Relaxed point defects in Ba2SrB18 (P4/mmm)

Each is one defect in a periodic cell, named by the atoms that it adds and removes. Nearby atoms may have rearranged, and its site needn't be the most stable one. Unless it was free, the lattice is the bulk crystal's, which may come from another functional.

One interstitial Na atom (B90Ba10NaSr5), relaxed in r2SCAN with the lattice free:
106
Lattice="8.4989 -4.2618 0 4.2476 8.52 0 0 0 12.7509" pbc="T T T"
B 6.367 2.148 0.845
B 10.624 2.126 0.848
B 6.382 6.365 0.845
B 6.32 -2.131 0.853
B 2.181 2.124 0.853
B 5.11 -2.133 2.102
B 7.614 -2.132 2.141
B 9.386 -2.137 2.141
B 2.129 -0.885 2.086
B 6.374 -0.868 2.083
B 2.128 0.861 2.083
B 6.372 0.878 2.086
B 10.62 0.866 2.091
B 3.391 2.126 2.102
B 5.123 2.131 2.092
B 7.626 2.145 2.093
B 9.372 2.141 2.094
B 2.124 3.386 2.085
B 6.372 3.391 2.094
B 10.628 3.385 2.091
B 6.377 5.122 2.094
B 10.625 5.127 2.085
B 3.377 6.372 2.094
B 5.123 6.368 2.093
B 7.626 6.382 2.092
B 6.378 2.13 3.349
B 10.624 2.126 3.35
B 6.371 6.383 3.349
B 6.358 -2.131 3.356
B 2.143 2.124 3.356
Ba 4.251 -0.003 4.239
Ba 8.498 -0.002 4.238
Ba 4.252 4.253 4.243
Ba 8.497 4.26 4.243
Ba 4.251 8.515 4.238
B 6.37 -2.133 5.108
B 2.131 2.126 5.108
B 6.377 2.127 5.105
B 10.624 2.126 5.106
B 6.372 6.386 5.105
B 5.121 -2.133 6.362
B 7.628 -2.134 6.362
B 9.372 -2.135 6.362
B 2.126 -0.878 6.362
B 6.375 -0.878 6.362
B 2.127 0.871 6.362
B 6.375 0.871 6.362
B 10.624 0.87 6.362
B 3.381 2.126 6.362
B 5.123 2.126 6.362
B 7.629 2.126 6.362
B 9.371 2.125 6.362
B 2.127 3.382 6.362
B 6.375 3.382 6.362
B 10.624 3.381 6.362
B 6.374 5.132 6.362
B 10.622 5.131 6.362
B 3.378 6.388 6.362
B 5.12 6.387 6.362
B 7.626 6.387 6.362
B 6.37 -2.133 7.616
B 2.131 2.126 7.616
B 6.377 2.127 7.618
B 10.624 2.126 7.618
B 6.372 6.386 7.618
Ba 4.251 -0.003 8.484
Ba 8.498 -0.002 8.486
Ba 4.252 4.253 8.481
Ba 8.497 4.26 8.481
Ba 4.251 8.515 8.486
B 6.358 -2.131 9.368
B 2.143 2.124 9.368
B 6.378 2.13 9.374
B 10.624 2.126 9.374
B 6.371 6.383 9.374
B 5.11 -2.133 10.621
B 7.614 -2.132 10.583
B 9.386 -2.137 10.583
B 2.129 -0.885 10.638
B 6.374 -0.868 10.641
B 2.128 0.861 10.641
B 6.372 0.878 10.638
B 10.62 0.866 10.633
B 3.391 2.126 10.621
B 5.123 2.131 10.631
B 7.626 2.145 10.631
B 9.372 2.141 10.63
B 2.124 3.386 10.639
B 6.372 3.391 10.629
B 10.628 3.385 10.633
B 6.377 5.122 10.629
B 10.625 5.127 10.639
B 3.377 6.372 10.63
B 5.123 6.368 10.631
B 7.626 6.382 10.631
B 6.32 -2.131 11.87
B 2.181 2.124 11.87
B 6.367 2.148 11.879
B 10.624 2.126 11.876
B 6.382 6.365 11.879
Na 8.5 -2.134 12.737
Sr 4.251 -0.003 12.737
Sr 8.482 0.441 12.737
Sr 4.253 4.204 12.737
Sr 8.496 4.309 12.737
Sr 4.267 8.072 12.737
